Relaxed structures from a DFT study of interstitial Pt in Ta2O5 (C2/c)

They can include metastable forms and reference structures, such as a clean host or a free molecule. Learned potentials proposed many of the starting structures, and made any amorphous part.

A periodic cell (O50PtTa20, charge +4), relaxed in DD-RSH-CAM:
71
Lattice="6.4114 -7.3006 0.0282 -7.7548 -2.4335 5.341 -5.068 -7.3006 -5.3974" pbc="T T T"
Ta -0.783 -13.427 -4.096
Ta -3.594 -10.883 -3.99
O -5.382 -6.747 -4.048
Ta -3.576 -6.286 -3.869
O -1.772 -14.931 -3.369
O -1.764 -10.06 -3.367
O 2.079 -11.816 -2.919
O -4.241 -9.44 -2.856
O -0.791 -12.413 -2.578
O -7.196 -10.017 -2.632
O -0.807 -7.53 -2.617
O -3.27 -11.834 -2.09
O 3.116 -9.359 -1.996
O -3.302 -6.938 -2.038
Ta -7.809 -8.579 -1.508
Ta -1.401 -6.041 -1.461
Ta -4.089 -13.407 -1.433
Ta -1.421 -10.93 -1.442
O -6.064 -7.869 -1.369
O 0.358 -10.295 -1.308
O 0.355 -5.374 -1.311
O -6.044 -12.798 -1.226
Ta 2.147 -10.894 -1.202
Ta -4.296 -8.554 -1.249
Ta 2.108 -6.061 -1.142
O -2.501 -14.293 -0.731
O -8.849 -11.838 -0.745
O -2.446 -9.391 -0.696
O 4.005 -6.918 -0.656
O -2.447 -4.52 -0.715
O -4.942 -10.018 -0.153
O -4.927 -5.153 -0.215
O 1.493 -2.697 -0.172
O -4.992 -14.875 -0.112
O 1.51 -7.57 -0.125
O -1.643 -11.937 0.083
O -7.869 -9.5 0.07
O -1.447 -7.018 0.088
O -1.442 -2.164 0.112
O -7.731 -14.222 0.171
Pt -5.974 -13.397 0.643
O -10.363 -10.105 0.598
O -3.944 -7.638 0.641
O -3.944 -2.789 0.609
O -4.163 -12.563 0.701
O 2.539 -5.164 0.659
Ta -8.544 -10.947 1.196
Ta -2.06 -8.475 1.192
Ta -8.528 -6.117 1.238
Ta -2.037 -3.667 1.194
O -0.314 -9.21 1.299
O -6.765 -6.759 1.282
Ta -4.987 -6.107 1.326
O -6.726 -11.68 1.36
Ta 1.456 -8.588 1.418
O -0.291 -4.327 1.357
Ta -4.899 -10.727 1.53
O -3.126 -10.042 1.997
O -9.577 -7.644 1.966
O -3.087 -5.209 1.988
O -5.678 -9.366 2.535
O 0.777 -7.035 2.463
O -5.588 -4.626 2.47
O -8.578 -5.111 2.743
O -2.099 -7.555 2.775
O -4.592 -6.956 3.349
O -4.623 -2.1 3.293
Ta -2.904 -6.086 3.772
Ta -2.745 -10.916 3.943
O -0.975 -10.288 4.001
Ta -5.616 -3.669 4.009

A periodic cell (O50PtTa20, charge +3, net moment 1 μB), relaxed in DD-RSH-CAM:
71
Lattice="6.4114 -7.3006 0.0282 -7.7548 -2.4335 5.341 -5.068 -7.3006 -5.3974" pbc="T T T"
Ta -0.8 -13.429 -4.119
O -5.392 -6.738 -4.057
Ta -3.591 -10.913 -3.997
Ta -3.589 -6.255 -3.873
O -1.788 -14.941 -3.373
O -1.767 -10.06 -3.392
O 2.085 -11.832 -2.873
O -4.242 -9.46 -2.846
O -0.786 -12.399 -2.614
O -7.2 -10.017 -2.622
O -0.824 -7.526 -2.614
O -3.256 -11.832 -2.069
O 3.149 -9.39 -2.01
O -3.306 -6.94 -2.04
Ta -7.822 -8.565 -1.504
Ta -1.407 -6.035 -1.458
Ta -4.11 -13.383 -1.38
Ta -1.407 -10.933 -1.442
O -6.066 -7.873 -1.383
O 0.368 -10.267 -1.331
Ta -4.295 -8.551 -1.261
O 0.354 -5.386 -1.338
O -6.06 -12.775 -1.212
Ta 2.14 -10.89 -1.176
Ta 2.117 -6.07 -1.193
O -2.488 -14.287 -0.73
O -8.855 -11.829 -0.746
O -2.447 -9.405 -0.698
O 3.968 -6.966 -0.665
O -2.442 -4.519 -0.704
O -4.949 -10.016 -0.154
O -4.921 -5.145 -0.208
O 1.491 -2.698 -0.161
O -4.985 -14.848 -0.085
O 1.482 -7.568 -0.128
O -7.919 -14.345 0.044
O -1.483 -11.938 0.071
O -7.878 -9.49 0.069
O -1.451 -7.025 0.078
O -1.444 -2.174 0.119
O -10.374 -10.091 0.605
O -3.944 -7.642 0.632
O -3.948 -2.775 0.622
Pt -6.012 -13.37 0.711
O -3.917 -12.468 0.653
O 2.471 -5.202 0.672
Ta -8.56 -10.937 1.199
Ta -2.073 -8.483 1.197
Ta -8.521 -6.094 1.236
Ta -2.053 -3.675 1.214
O -0.321 -9.198 1.312
O -6.747 -6.77 1.27
Ta -4.983 -6.112 1.339
O -6.739 -11.629 1.396
Ta 1.448 -8.553 1.419
O -0.301 -4.329 1.365
Ta -4.868 -10.803 1.488
O -3.116 -10.038 2.002
O -9.571 -7.624 1.967
O -3.107 -5.205 1.975
O -5.64 -9.419 2.537
O 0.782 -7.033 2.513
O -5.603 -4.622 2.476
O -2.098 -7.533 2.755
O -8.53 -5.113 2.757
O -4.613 -6.961 3.314
O -4.627 -2.103 3.305
Ta -2.886 -6.084 3.807
Ta -2.75 -10.934 3.947
O -0.981 -10.282 4.011
Ta -5.622 -3.663 4.013

A periodic cell (O50PtTa20, charge +2), relaxed in DD-RSH-CAM:
71
Lattice="6.4114 -7.3006 0.0282 -7.7548 -2.4335 5.341 -5.068 -7.3006 -5.3974" pbc="T T T"
Ta -0.829 -13.441 -4.13
O -5.413 -6.73 -4.053
Ta -3.601 -10.949 -3.988
Ta -3.621 -6.215 -3.848
O -1.813 -14.953 -3.359
O -1.791 -10.065 -3.401
O 2.047 -11.81 -2.841
O -4.256 -9.483 -2.822
O -0.792 -12.388 -2.642
O -7.22 -10.02 -2.604
O -0.882 -7.527 -2.599
O -3.254 -11.835 -2.046
O 3.171 -9.431 -2.013
O -3.344 -6.934 -2.028
Ta -7.848 -8.563 -1.486
Ta -1.402 -10.954 -1.423
O -6.08 -7.891 -1.375
Ta -1.427 -6.037 -1.434
Ta -4.144 -13.355 -1.294
O 0.363 -10.238 -1.333
O 0.342 -5.417 -1.349
O -6.101 -12.729 -1.179
Ta -4.312 -8.574 -1.246
Ta 2.117 -6.106 -1.24
Ta 2.115 -10.89 -1.142
O -2.493 -14.3 -0.712
O -8.89 -11.841 -0.726
O -2.458 -9.432 -0.679
O 3.917 -7.034 -0.659
O -2.45 -4.52 -0.68
O -4.914 -5.148 -0.197
O -8.042 -14.474 -0.061
O -4.963 -10.046 -0.139
O 1.437 -7.565 -0.104
O 1.467 -2.701 -0.138
O -5.017 -14.761 -0.013
O -1.309 -11.966 0.058
O -7.908 -9.491 0.078
O -1.476 -7.047 0.083
O -1.454 -2.188 0.131
O -3.671 -12.386 0.6
O -10.415 -10.059 0.612
O -3.958 -7.661 0.639
O -3.968 -2.758 0.644
O 2.417 -5.23 0.689
Pt -6.079 -13.274 0.783
Ta -8.619 -10.929 1.211
Ta -2.106 -8.516 1.218
Ta -8.51 -6.089 1.243
Ta -2.076 -3.681 1.237
O -0.342 -9.194 1.345
O -6.727 -6.801 1.263
Ta 1.422 -8.523 1.447
Ta -4.987 -6.124 1.358
O -0.324 -4.338 1.385
O -6.795 -11.555 1.451
Ta -4.872 -10.939 1.455
O -3.126 -10.061 2.017
O -9.582 -7.606 1.989
O -3.129 -5.207 1.986
O -5.611 -9.489 2.548
O -5.627 -4.627 2.488
O 0.777 -7.035 2.596
O -2.11 -7.519 2.75
O -8.487 -5.132 2.783
O -4.648 -6.974 3.288
O -4.645 -2.117 3.327
Ta -2.888 -6.095 3.842
Ta -2.765 -10.961 3.948
O -1.001 -10.279 4.025
Ta -5.646 -3.671 4.025

A periodic cell (O50PtTa20, charge +1, net moment 1 μB), relaxed in DD-RSH-CAM:
71
Lattice="6.4114 -7.3006 0.0282 -7.7548 -2.4335 5.341 -5.068 -7.3006 -5.3974" pbc="T T T"
Ta -0.785 -13.498 -4.116
Ta -3.609 -10.963 -3.966
O -5.39 -6.776 -4.02
Ta -3.601 -6.141 -3.941
O -1.785 -14.975 -3.363
O -1.817 -10.065 -3.364
O 2.138 -11.903 -2.789
O -4.274 -9.497 -2.818
O -0.78 -12.398 -2.65
O -7.214 -10.02 -2.611
O -0.877 -7.553 -2.597
O -3.266 -11.864 -2.029
O 3.177 -9.415 -1.984
O -3.308 -6.96 -2.028
Ta -7.854 -8.55 -1.478
Ta -1.422 -6.069 -1.47
Ta -1.445 -10.955 -1.444
O -6.084 -7.88 -1.38
O 0.349 -5.426 -1.358
Ta -4.243 -13.405 -1.277
O -6.078 -12.746 -1.31
O 0.348 -10.314 -1.348
Ta -4.292 -8.511 -1.288
Ta 2.144 -10.937 -1.214
Ta 2.132 -6.079 -1.212
O -8.939 -11.821 -0.781
O -2.458 -14.3 -0.696
O -2.448 -9.413 -0.697
O -2.446 -4.534 -0.681
O 3.937 -7.039 -0.631
O -4.923 -14.863 -0.101
O -7.831 -14.594 -0.101
O -4.923 -10.008 -0.148
O 1.458 -7.562 -0.103
O -4.927 -5.138 -0.144
O 1.456 -2.7 -0.111
O -1.447 -11.942 0.082
O -7.869 -9.528 0.061
O -1.448 -7.039 0.083
O -1.425 -2.19 0.141
O -10.363 -10.084 0.624
O -3.953 -7.644 0.641
O -3.944 -2.771 0.648
O -3.902 -12.492 0.651
O 2.5 -5.198 0.685
Pt -6.929 -13.099 0.863
Ta -8.564 -10.96 1.187
Ta -2.088 -8.489 1.197
Ta -8.529 -6.097 1.217
Ta -2.084 -3.673 1.229
O -0.331 -9.206 1.324
O -6.753 -6.787 1.28
Ta -4.795 -10.875 1.438
Ta 1.433 -8.554 1.432
Ta -4.995 -6.121 1.383
O -0.325 -4.349 1.363
O -6.661 -11.3 1.639
O -3.073 -10.059 2.013
O -9.545 -7.632 1.974
O -3.13 -5.206 1.994
O -5.646 -4.629 2.511
O -5.478 -9.369 2.553
O 0.804 -7.063 2.578
O -2.117 -7.507 2.72
O -8.521 -5.132 2.759
O -4.623 -6.937 3.344
O -4.638 -2.118 3.327
Ta -2.864 -6.049 3.824
Ta -2.77 -10.974 3.955
O -1.015 -10.274 4.035
Ta -5.653 -3.66 4.05

A periodic cell (O50PtTa20), relaxed in DD-RSH-CAM:
71
Lattice="6.4114 -7.3006 0.0282 -7.7548 -2.4335 5.341 -5.068 -7.3006 -5.3974" pbc="T T T"
Ta -0.78 -13.482 -4.104
Ta -3.612 -10.954 -3.968
O -5.387 -6.765 -4.02
Ta -3.595 -6.131 -3.954
O -1.755 -14.989 -3.379
O -1.882 -10.049 -3.333
O 2.145 -11.918 -2.782
O -4.322 -9.509 -2.809
O -0.816 -12.437 -2.602
O -7.202 -10.026 -2.619
O -0.905 -7.565 -2.597
O -3.273 -11.86 -2.032
O 3.17 -9.426 -1.983
O -3.326 -6.973 -2.031
O -5.998 -12.731 -1.635
Ta -7.854 -8.552 -1.478
Ta -1.408 -6.105 -1.476
Ta -1.451 -10.954 -1.443
O -6.084 -7.885 -1.364
O 0.36 -5.447 -1.365
Ta -4.268 -13.386 -1.3
O 0.347 -10.336 -1.316
Ta -4.292 -8.52 -1.284
Ta 2.147 -10.965 -1.201
Ta 2.168 -6.049 -1.23
O -8.957 -11.803 -0.799
O -2.435 -14.319 -0.69
O -2.465 -9.42 -0.687
O -2.445 -4.55 -0.687
O 3.96 -7.01 -0.633
O -4.95 -14.836 -0.108
O -4.946 -10.024 -0.14
O 1.487 -7.557 -0.116
O -4.914 -5.153 -0.122
O 1.456 -2.688 -0.113
O -7.811 -14.531 -0.037
O -1.452 -11.94 0.087
O -7.865 -9.549 0.053
O -1.462 -7.048 0.095
O -1.441 -2.189 0.126
O -3.898 -12.509 0.624
O -10.379 -10.076 0.606
O -3.937 -2.781 0.645
O -3.956 -7.656 0.655
O 2.506 -5.189 0.692
Pt -6.983 -13.022 0.962
Ta -8.563 -10.993 1.163
Ta -2.107 -8.494 1.232
Ta -8.522 -6.107 1.204
Ta -2.087 -3.689 1.228
O -0.332 -9.191 1.322
O -6.74 -6.78 1.303
O -0.32 -4.34 1.297
Ta -4.829 -10.914 1.432
Ta 1.439 -8.547 1.412
Ta -4.97 -6.124 1.424
O -6.683 -11.252 1.737
O -3.083 -10.086 1.999
O -9.545 -7.637 1.968
O -3.132 -5.198 2.005
O -5.438 -9.353 2.55
O -5.662 -4.617 2.506
O 0.866 -7.09 2.571
O -2.153 -7.54 2.763
O -8.53 -5.14 2.75
O -4.63 -2.126 3.319
O -4.601 -6.91 3.366
Ta -2.785 -10.977 3.944
Ta -2.765 -5.993 3.897
O -1.03 -10.272 4.021
Ta -5.661 -3.646 4.043
